Relaxed structures from a DFT study of Ni on Ru's site at the prismatic ⟨a⟩ edge dislocation in Ru (P63/mmc)

They can include metastable forms and reference structures, such as a clean host or a free molecule. Learned potentials proposed many of the starting structures, and made any amorphous part.

The defect in the dipole's cell (NiRu647), relaxed in PBEsol with the first 424 atoms held:
648
Lattice="36.5623 0 0 1.2785 27.9945 0 0 0 8.4954" pbc="T T T"
Ru 33.139 1.44 0.001
Ru 16.396 1.511 0.001
Ru 13.59 1.647 0.001
Ru 35.95 1.571 0.001
Ru 2.203 1.706 0.001
Ru 5.069 1.844 0.001
Ru 10.767 1.772 0.001
Ru 7.897 1.909 0.001
Ru 20.654 3.629 0.001
Ru 28.887 3.576 0.001
Ru 17.89 3.741 0.001
Ru 31.65 3.666 0.001
Ru 34.426 3.784 0.001
Ru 0.657 3.914 0.001
Ru 15.121 3.865 0.001
Ru 12.313 3.998 0.001
Ru 3.474 4.056 0.001
Ru 9.509 4.143 0.001
Ru 6.395 4.243 0.001
Ru 22.066 5.915 0.001
Ru 24.777 5.869 0.001
Ru 27.488 5.876 0.001
Ru 30.207 5.932 0.001
Ru 19.352 6 0.001
Ru 32.933 6.026 0.001
Ru 16.627 6.112 0.001
Ru 35.669 6.143 0.001
Ru 13.882 6.231 0.001
Ru 1.887 6.271 0.001
Ru 4.671 6.44 0
Ru 8.126 6.424 0.002
Ru 11.076 6.373 0.001
Ru 23.445 8.224 0.001
Ru 26.122 8.202 0.002
Ru 28.802 8.229 0.001
Ru 20.774 8.295 0.001
Ru 31.477 8.304 0.001
Ru 18.115 8.397 0.001
Ru 34.137 8.417 0.001
Ru 15.479 8.521 0.001
Ru 36.764 8.554 0.001
Ru 2.775 8.739 0.001
Ru 12.884 8.674 0.001
Ru 5.314 8.927 0
Ru 10.343 8.872 0.001
Ru 7.816 8.973 0
Ru 24.787 10.545 0.002
Ru 27.44 10.544 0.001
Ru 22.142 10.601 0.001
Ru 30.089 10.6 0.002
Ru 19.509 10.702 0.001
Ru 32.725 10.705 0.001
Ru 16.89 10.828 0.001
Ru 35.343 10.842 0.001
Ru 1.378 11.002 0.001
Ru 14.286 10.968 0.001
Ru 11.699 11.111 0
Ru 3.963 11.15 0
Ru 9.12 11.232 0
Ru 6.54 11.268 0
Ru 18.256 13.143 0.001
Ru 33.964 13.14 0.001
Ru 15.657 13.281 0.001
Ru 36.562 13.297 0.001
Ru 2.6 13.446 0.001
Ru 13.059 13.422 0.001
Ru 10.453 13.534 0
Ru 5.211 13.555 0
Ru 7.834 13.588 0
Ru 17.01 15.596 0.001
Ru 35.2 15.591 0.001
Ru 1.245 15.732 0.001
Ru 14.404 15.726 0.001
Ru 3.868 15.844 0.001
Ru 11.784 15.834 0.001
Ru 6.508 15.903 0
Ru 9.151 15.898 0
Ru 15.769 18.034 0.001
Ru 36.43 18.025 0.001
Ru 2.503 18.141 0.001
Ru 13.133 18.141 0.001
Ru 5.159 18.216 0.001
Ru 7.822 18.243 0
Ru 10.483 18.217 0.001
Ru 1.092 20.422 0.001
Ru 14.523 20.439 0.001
Ru 3.776 20.514 0.001
Ru 11.845 20.524 0.001
Ru 6.469 20.566 0.001
Ru 9.158 20.57 0.001
Ru 2.343 22.786 0.001
Ru 13.249 22.813 0.001
Ru 5.077 22.868 0.001
Ru 7.804 22.904 0.001
Ru 10.526 22.884 0.001
Ru 37.432 25.022 0.001
Ru 3.651 25.136 0.001
Ru 14.694 25.067 0.001
Ru 6.417 25.216 0.001
Ru 9.171 25.229 0.001
Ru 11.925 25.176 0.001
Ru 35.924 27.229 0.001
Ru 16.175 27.292 0.001
Ru 2.173 27.36 0.001
Ru 13.38 27.418 0.001
Ru 4.981 27.483 0.001
Ru 10.567 27.534 0.001
Ru 7.786 27.562 0.001
Ru 14.957 0.839 2.125
Ru 34.579 0.771 2.125
Ru 0.827 0.902 2.125
Ru 3.659 1.037 2.125
Ru 12.157 0.965 2.125
Ru 6.496 1.134 2.125
Ru 9.307 1.102 2.125
Ru 19.245 2.928 2.125
Ru 30.288 2.863 2.125
Ru 16.472 3.05 2.125
Ru 33.07 2.978 2.125
Ru 35.86 3.106 2.125
Ru 2.108 3.243 2.125
Ru 13.678 3.187 2.125
Ru 10.872 3.315 2.124
Ru 4.968 3.399 2.125
Ru 7.934 3.515 2.124
Ru 23.413 5.112 2.125
Ru 26.134 5.093 2.125
Ru 28.861 5.13 2.125
Ru 20.689 5.183 2.125
Ru 31.595 5.213 2.125
Ru 17.957 5.288 2.125
Ru 34.339 5.323 2.125
Ru 0.541 5.446 2.125
Ru 15.217 5.404 2.125
Ru 12.43 5.527 2.125
Ru 3.346 5.568 2.125
Ru 6.318 5.638 2.125
Ru 9.603 5.611 2.124
Ru 24.779 7.427 2.125
Ru 27.469 7.432 2.125
Ru 22.092 7.472 2.125
Ru 30.161 7.484 2.125
Ru 19.414 7.556 2.125
Ru 32.845 7.577 2.125
Ru 16.748 7.666 2.125
Ru 35.508 7.695 2.125
Ru 1.57 7.84 2.125
Ru 14.112 7.795 2.125
Ru 4.108 8.04 2.125
Ru 6.596 8.019 2.122
Ru 11.534 7.96 2.124
Ru 9.025 8.075 2.125
Ru 23.453 9.779 2.125
Ru 26.115 9.755 2.125
Ru 28.778 9.782 2.125
Ru 20.803 9.855 2.125
Ru 31.433 9.858 2.125
Ru 18.169 9.961 2.125
Ru 34.069 9.974 2.125
Ru 15.552 10.085 2.125
Ru 36.681 10.11 2.125
Ru 12.957 10.219 2.124
Ru 2.706 10.267 2.124
Ru 5.28 10.43 2.124
Ru 10.38 10.374 2.124
Ru 7.823 10.495 2.124
Ru 19.533 12.269 2.125
Ru 32.691 12.267 2.125
Ru 16.926 12.399 2.125
Ru 35.298 12.409 2.125
Ru 14.328 12.541 2.125
Ru 1.331 12.571 2.125
Ru 3.927 12.704 2.124
Ru 11.735 12.678 2.124
Ru 6.529 12.803 2.124
Ru 9.135 12.777 2.124
Ru 15.679 14.852 2.125
Ru 36.534 14.86 2.125
Ru 2.579 14.997 2.124
Ru 13.073 14.981 2.124
Ru 5.198 15.096 2.124
Ru 7.83 15.126 2.124
Ru 10.457 15.081 2.124
Ru 1.212 17.295 2.125
Ru 14.427 17.294 2.125
Ru 3.847 17.399 2.124
Ru 11.796 17.395 2.124
Ru 6.497 17.454 2.124
Ru 9.149 17.451 2.124
Ru 36.362 19.583 2.125
Ru 2.46 19.695 2.125
Ru 13.163 19.7 2.124
Ru 5.136 19.769 2.124
Ru 7.815 19.795 2.124
Ru 10.493 19.772 2.124
Ru 1.005 21.973 2.125
Ru 14.585 21.995 2.125
Ru 3.73 22.066 2.125
Ru 6.45 22.121 2.124
Ru 9.16 22.127 2.124
Ru 11.872 22.081 2.124
Ru 2.289 24.333 2.125
Ru 5.052 24.422 2.124
Ru 10.537 24.442 2.125
Ru 13.284 24.367 2.125
Ru 7.796 24.463 2.124
Ru 14.748 26.611 2.125
Ru 37.363 26.559 2.125
Ru 3.606 26.682 2.125
Ru 11.949 26.733 2.125
Ru 6.4 26.777 2.125
Ru 9.174 26.795 2.124
Ru 33.139 1.44 4.249
Ru 16.396 1.511 4.249
Ru 13.59 1.647 4.249
Ru 35.95 1.571 4.249
Ru 2.203 1.706 4.249
Ru 5.069 1.844 4.248
Ru 10.767 1.772 4.249
Ru 7.897 1.909 4.248
Ru 20.654 3.629 4.249
Ru 28.887 3.576 4.249
Ru 17.89 3.741 4.249
Ru 31.65 3.666 4.249
Ru 34.426 3.784 4.249
Ru 0.657 3.914 4.249
Ru 15.121 3.864 4.249
Ru 12.313 3.998 4.249
Ru 3.474 4.056 4.248
Ru 9.509 4.143 4.249
Ru 6.395 4.243 4.249
Ru 22.066 5.915 4.249
Ru 24.777 5.869 4.249
Ru 27.488 5.876 4.249
Ru 30.207 5.932 4.249
Ru 19.352 6 4.249
Ru 32.933 6.026 4.249
Ru 16.627 6.112 4.249
Ru 35.669 6.143 4.249
Ru 13.882 6.231 4.248
Ru 1.887 6.271 4.248
Ru 4.671 6.439 4.248
Ru 8.126 6.424 4.25
Ru 11.076 6.373 4.249
Ru 23.445 8.224 4.249
Ru 26.122 8.202 4.249
Ru 28.802 8.229 4.249
Ru 20.774 8.295 4.249
Ru 31.477 8.304 4.249
Ru 18.115 8.397 4.249
Ru 34.137 8.417 4.249
Ru 15.479 8.521 4.249
Ru 36.764 8.554 4.249
Ru 2.775 8.739 4.248
Ru 12.884 8.674 4.248
Ru 5.314 8.927 4.248
Ru 10.343 8.872 4.249
Ru 7.816 8.973 4.247
Ru 24.787 10.545 4.249
Ru 27.44 10.544 4.249
Ru 22.142 10.601 4.249
Ru 30.089 10.6 4.249
Ru 19.509 10.702 4.249
Ru 32.725 10.705 4.249
Ru 16.89 10.828 4.249
Ru 35.343 10.842 4.249
Ru 1.378 11.002 4.248
Ru 14.286 10.968 4.249
Ru 11.699 11.111 4.248
Ru 3.963 11.15 4.248
Ru 9.12 11.232 4.248
Ru 6.54 11.268 4.248
Ru 18.256 13.143 4.249
Ru 33.964 13.14 4.249
Ru 15.657 13.281 4.249
Ru 36.562 13.297 4.249
Ru 2.6 13.446 4.248
Ru 13.059 13.422 4.248
Ru 10.453 13.534 4.248
Ru 5.211 13.555 4.248
Ru 7.834 13.588 4.248
Ru 17.01 15.596 4.249
Ru 35.2 15.591 4.249
Ru 1.245 15.732 4.248
Ru 14.404 15.726 4.248
Ru 3.868 15.844 4.248
Ru 11.784 15.834 4.248
Ru 6.508 15.903 4.248
Ru 9.151 15.898 4.248
Ru 15.769 18.034 4.249
Ru 36.43 18.025 4.249
Ru 2.503 18.141 4.248
Ru 13.133 18.141 4.248
Ru 5.159 18.216 4.248
Ru 7.822 18.243 4.248
Ru 10.483 18.217 4.248
Ru 1.092 20.422 4.249
Ru 14.523 20.439 4.248
Ru 3.776 20.514 4.248
Ru 11.845 20.524 4.248
Ru 6.469 20.566 4.248
Ru 9.158 20.57 4.248
Ru 2.343 22.786 4.249
Ru 13.249 22.813 4.248
Ru 5.077 22.868 4.248
Ru 7.804 22.904 4.248
Ru 10.526 22.884 4.248
Ru 37.432 25.022 4.249
Ru 3.651 25.136 4.249
Ru 14.694 25.067 4.249
Ru 6.417 25.216 4.248
Ru 9.171 25.229 4.248
Ru 11.925 25.176 4.248
Ru 35.924 27.229 4.249
Ru 16.175 27.292 4.249
Ru 2.173 27.36 4.249
Ru 13.38 27.418 4.249
Ru 4.981 27.483 4.249
Ru 10.567 27.534 4.248
Ru 7.786 27.562 4.248
Ru 14.957 0.839 6.372
Ru 34.579 0.771 6.373
Ru 0.827 0.902 6.372
Ru 3.659 1.037 6.372
Ru 12.157 0.965 6.373
Ru 6.496 1.134 6.372
Ru 9.307 1.102 6.372
Ru 19.245 2.928 6.373
Ru 30.288 2.863 6.373
Ru 16.472 3.05 6.373
Ru 33.07 2.978 6.373
Ru 35.86 3.106 6.372
Ru 2.108 3.243 6.372
Ru 13.678 3.187 6.373
Ru 10.872 3.315 6.372
Ru 4.968 3.399 6.372
Ru 7.934 3.515 6.372
Ru 23.413 5.112 6.373
Ru 26.134 5.093 6.373
Ru 28.861 5.13 6.373
Ru 20.689 5.183 6.373
Ru 31.595 5.213 6.373
Ru 17.957 5.288 6.373
Ru 34.339 5.323 6.372
Ru 0.541 5.446 6.372
Ru 15.217 5.404 6.373
Ru 12.43 5.527 6.373
Ru 3.346 5.568 6.373
Ru 6.318 5.638 6.373
Ru 9.602 5.611 6.372
Ru 24.779 7.427 6.373
Ru 27.469 7.432 6.373
Ru 22.092 7.472 6.373
Ru 30.161 7.484 6.373
Ru 19.414 7.556 6.373
Ru 32.845 7.577 6.372
Ru 16.748 7.666 6.373
Ru 35.508 7.695 6.373
Ru 1.57 7.84 6.373
Ru 14.112 7.795 6.372
Ru 4.108 8.04 6.372
Ru 6.596 8.019 6.37
Ru 11.534 7.96 6.372
Ru 9.025 8.075 6.372
Ru 23.453 9.779 6.373
Ru 26.115 9.755 6.373
Ru 28.778 9.782 6.373
Ru 20.803 9.855 6.373
Ru 31.433 9.858 6.373
Ru 18.169 9.961 6.373
Ru 34.069 9.974 6.373
Ru 15.552 10.085 6.372
Ru 36.681 10.11 6.372
Ru 12.957 10.219 6.372
Ru 2.706 10.267 6.372
Ru 5.28 10.43 6.371
Ru 10.38 10.374 6.372
Ru 7.823 10.495 6.371
Ru 19.533 12.269 6.373
Ru 32.691 12.267 6.373
Ru 16.926 12.399 6.372
Ru 35.298 12.409 6.372
Ru 14.328 12.541 6.372
Ru 1.331 12.571 6.372
Ru 3.927 12.704 6.372
Ru 11.735 12.678 6.372
Ru 6.529 12.803 6.371
Ru 9.135 12.777 6.371
Ru 15.679 14.852 6.372
Ru 36.534 14.86 6.372
Ru 2.579 14.997 6.372
Ru 13.073 14.981 6.372
Ru 5.198 15.096 6.371
Ru 7.83 15.126 6.372
Ru 10.457 15.081 6.371
Ru 1.212 17.295 6.372
Ru 14.427 17.294 6.372
Ru 3.847 17.399 6.372
Ru 11.796 17.395 6.372
Ru 6.497 17.454 6.372
Ru 9.149 17.451 6.372
Ru 36.362 19.583 6.372
Ru 2.46 19.695 6.372
Ru 13.163 19.7 6.372
Ru 5.136 19.769 6.372
Ru 7.815 19.795 6.372
Ru 10.493 19.772 6.372
Ru 1.005 21.973 6.372
Ru 14.585 21.995 6.372
Ru 3.73 22.066 6.372
Ru 6.45 22.121 6.372
Ru 9.16 22.127 6.372
Ru 11.872 22.081 6.372
Ru 2.289 24.333 6.372
Ru 5.052 24.422 6.372
Ru 10.537 24.442 6.372
Ru 13.284 24.367 6.372
Ru 7.796 24.463 6.372
Ru 14.748 26.611 6.372
Ru 37.363 26.559 6.372
Ru 3.606 26.682 6.372
Ru 11.949 26.733 6.372
Ru 6.4 26.777 6.372
Ru 9.174 26.795 6.372
Ru 24.767 1.196 0.001
Ru 27.539 1.216 0.002
Ru 21.992 1.256 0.002
Ru 30.334 1.317 0.001
Ru 19.193 1.383 0.001
Ru 26.141 3.532 0.002
Ru 23.402 3.551 0.001
Ru 23.479 12.916 0.001
Ru 26.106 12.873 0.001
Ru 28.738 12.905 0.002
Ru 20.864 13.015 0.001
Ru 31.356 13.004 0.001
Ru 24.8 15.221 0.001
Ru 27.405 15.202 0
Ru 22.201 15.32 0.001
Ru 30.008 15.299 0.001
Ru 32.604 15.43 0.001
Ru 19.608 15.451 0.001
Ru 26.11 17.507 0.004
Ru 23.555 17.623 0.002
Ru 28.653 17.575 0.002
Ru 31.229 17.735 0.001
Ru 20.976 17.772 0.001
Ru 18.383 17.909 0.001
Ru 33.816 17.889 0.001
Ru 24.903 19.946 0.005
Ru 22.39 20.028 0.005
Ru 27.334 19.981 0.013
Ru 29.826 19.96 0
Ru 19.82 20.198 0.004
Ru 32.366 20.162 0.002
Ru 17.186 20.328 0
Ru 34.992 20.304 0.001
Ru 30.612 22.429 0.002
Ru 21.496 22.469 0.004
Ru 18.717 22.59 0.001
Ru 33.407 22.554 0.002
Ru 15.979 22.708 0.001
Ru 36.165 22.677 0.001
Ru 26.013 24.451 0.005
Ru 28.99 24.6 0.006
Ru 23.07 24.672 0
Ru 20.257 24.808 0.002
Ru 31.839 24.758 0.002
Ru 17.466 24.945 0.001
Ru 34.646 24.895 0.001
Ru 24.637 26.881 0.001
Ru 27.442 26.852 0.002
Ru 30.281 26.961 0.001
Ru 33.116 27.098 0.002
Ru 18.981 27.157 0.002
Ru 26.152 0.428 2.126
Ru 23.375 0.453 2.126
Ru 28.959 0.515 2.125
Ru 20.562 0.572 2.125
Ru 31.767 0.64 2.125
Ru 17.765 0.703 2.125
Ru 22.015 2.817 2.125
Ru 24.768 2.764 2.125
Ru 27.521 2.78 2.125
Ru 24.786 12.1 2.125
Ru 27.429 12.096 2.125
Ru 22.153 12.163 2.125
Ru 30.068 12.157 2.125
Ru 26.102 14.412 2.126
Ru 28.725 14.446 2.126
Ru 23.483 14.462 2.125
Ru 20.877 14.572 2.125
Ru 31.335 14.555 2.125
Ru 18.279 14.713 2.125
Ru 33.935 14.703 2.125
Ru 27.393 16.734 2.126
Ru 24.815 16.764 2.125
Ru 22.237 16.884 2.125
Ru 29.97 16.853 2.126
Ru 19.648 17.024 2.125
Ru 32.557 16.997 2.125
Ru 17.046 17.166 2.125
Ru 35.155 17.157 2.125
Ru 26.115 19.025 2.126
Ru 23.592 19.126 2.125
Ru 28.619 19.077 2.126
Ru 21.046 19.316 2.125
Ru 31.159 19.266 2.125
Ru 33.734 19.445 2.125
Ru 18.453 19.472 2.125
Ru 15.821 19.597 2.125
Ru 29.306 21.549 2.126
Ru 22.835 21.611 2.125
Ru 25.839 21.579 2.126
Ru 32.064 21.73 2.126
Ru 20.05 21.765 2.125
Ru 17.306 21.882 2.125
Ru 34.838 21.856 2.125
Ru 27.573 23.741 2.125
Ru 24.422 23.83 2.125
Ru 30.473 23.946 2.126
Ru 21.625 23.997 2.125
Ru 18.814 24.13 2.125
Ru 33.29 24.087 2.125
Ru 36.077 24.215 2.125
Ru 16.048 24.255 2.125
Ru 26.042 26.066 2.126
Ru 23.179 26.214 2.125
Ru 28.874 26.151 2.126
Ru 20.349 26.347 2.125
Ru 31.74 26.294 2.125
Ru 34.554 26.43 2.125
Ru 17.543 26.485 2.125
Ru 24.767 1.196 4.25
Ru 27.539 1.216 4.249
Ru 21.992 1.256 4.249
Ru 30.334 1.317 4.249
Ru 19.193 1.383 4.249
Ru 26.141 3.532 4.249
Ru 23.402 3.551 4.249
Ru 23.479 12.916 4.249
Ru 26.106 12.873 4.249
Ru 28.738 12.905 4.25
Ru 20.864 13.015 4.249
Ru 31.356 13.004 4.249
Ru 22.201 15.32 4.249
Ru 30.008 15.299 4.25
Ru 32.604 15.43 4.249
Ru 19.608 15.451 4.249
Ru 26.11 17.507 4.247
Ru 23.555 17.623 4.249
Ru 28.652 17.576 4.249
Ru 20.976 17.772 4.249
Ru 18.383 17.909 4.25
Ru 33.816 17.889 4.249
Ru 24.903 19.946 4.244
Ru 22.39 20.028 4.246
Ru 27.334 19.982 4.24
Ru 29.826 19.96 4.25
Ru 19.82 20.198 4.246
Ru 32.366 20.163 4.248
Ru 17.186 20.328 4.249
Ru 34.992 20.304 4.249
Ru 30.611 22.43 4.248
Ru 21.496 22.469 4.246
Ru 18.717 22.59 4.249
Ru 33.407 22.554 4.249
Ru 15.979 22.708 4.249
Ru 36.164 22.677 4.249
Ru 26.013 24.451 4.247
Ru 28.99 24.6 4.245
Ru 20.257 24.808 4.248
Ru 31.839 24.758 4.249
Ru 17.466 24.945 4.249
Ru 34.646 24.895 4.249
Ru 24.637 26.881 4.249
Ru 27.442 26.852 4.249
Ru 33.116 27.099 4.249
Ru 18.981 27.157 4.248
Ru 24.8 15.221 4.25
Ru 27.405 15.202 4.251
Ru 31.229 17.735 4.25
Ru 27.658 22.337 4.263
Ru 24.324 22.353 4.254
Ru 23.07 24.672 4.251
Ru 21.789 27.022 4.251
Ru 30.281 26.961 4.25
Ru 26.154 0.428 6.373
Ru 23.373 0.454 6.373
Ru 28.958 0.515 6.373
Ru 20.563 0.572 6.373
Ru 31.767 0.64 6.373
Ru 17.765 0.703 6.373
Ru 22.016 2.816 6.373
Ru 24.769 2.764 6.373
Ru 27.521 2.779 6.373
Ru 24.786 12.101 6.373
Ru 27.429 12.098 6.373
Ru 22.153 12.163 6.373
Ru 30.067 12.157 6.373
Ru 26.101 14.414 6.373
Ru 28.724 14.449 6.373
Ru 23.484 14.464 6.373
Ru 20.877 14.573 6.373
Ru 31.334 14.555 6.373
Ru 18.279 14.713 6.373
Ru 33.935 14.704 6.373
Ru 27.389 16.744 6.373
Ru 24.816 16.771 6.373
Ru 22.239 16.89 6.373
Ru 29.968 16.858 6.373
Ru 19.648 17.023 6.373
Ru 32.557 16.998 6.373
Ru 17.046 17.166 6.373
Ru 35.155 17.157 6.373
Ru 23.591 19.131 6.372
Ru 26.11 19.06 6.374
Ru 28.609 19.086 6.373
Ru 21.045 19.318 6.373
Ru 31.156 19.269 6.373
Ru 33.733 19.446 6.373
Ru 18.455 19.473 6.373
Ru 15.821 19.597 6.372
Ru 22.791 21.6 6.372
Ni 25.843 21.601 6.369
Ru 29.33 21.553 6.374
Ru 32.066 21.733 6.373
Ru 20.058 21.766 6.373
Ru 17.304 21.882 6.373
Ru 34.839 21.856 6.373
Ru 24.447 23.82 6.372
Ru 27.568 23.766 6.373
Ru 30.476 23.948 6.373
Ru 21.62 23.997 6.372
Ru 18.816 24.13 6.372
Ru 33.289 24.088 6.373
Ru 36.077 24.216 6.373
Ru 16.048 24.255 6.373
Ru 26.039 26.062 6.373
Ru 28.871 26.142 6.373
Ru 23.187 26.205 6.373
Ru 20.346 26.346 6.373
Ru 31.742 26.295 6.373
Ru 34.554 26.43 6.373
Ru 17.544 26.485 6.372
Ru 27.657 22.337 8.483
Ru 24.325 22.353 8.492
Ru 21.789 27.022 8.495
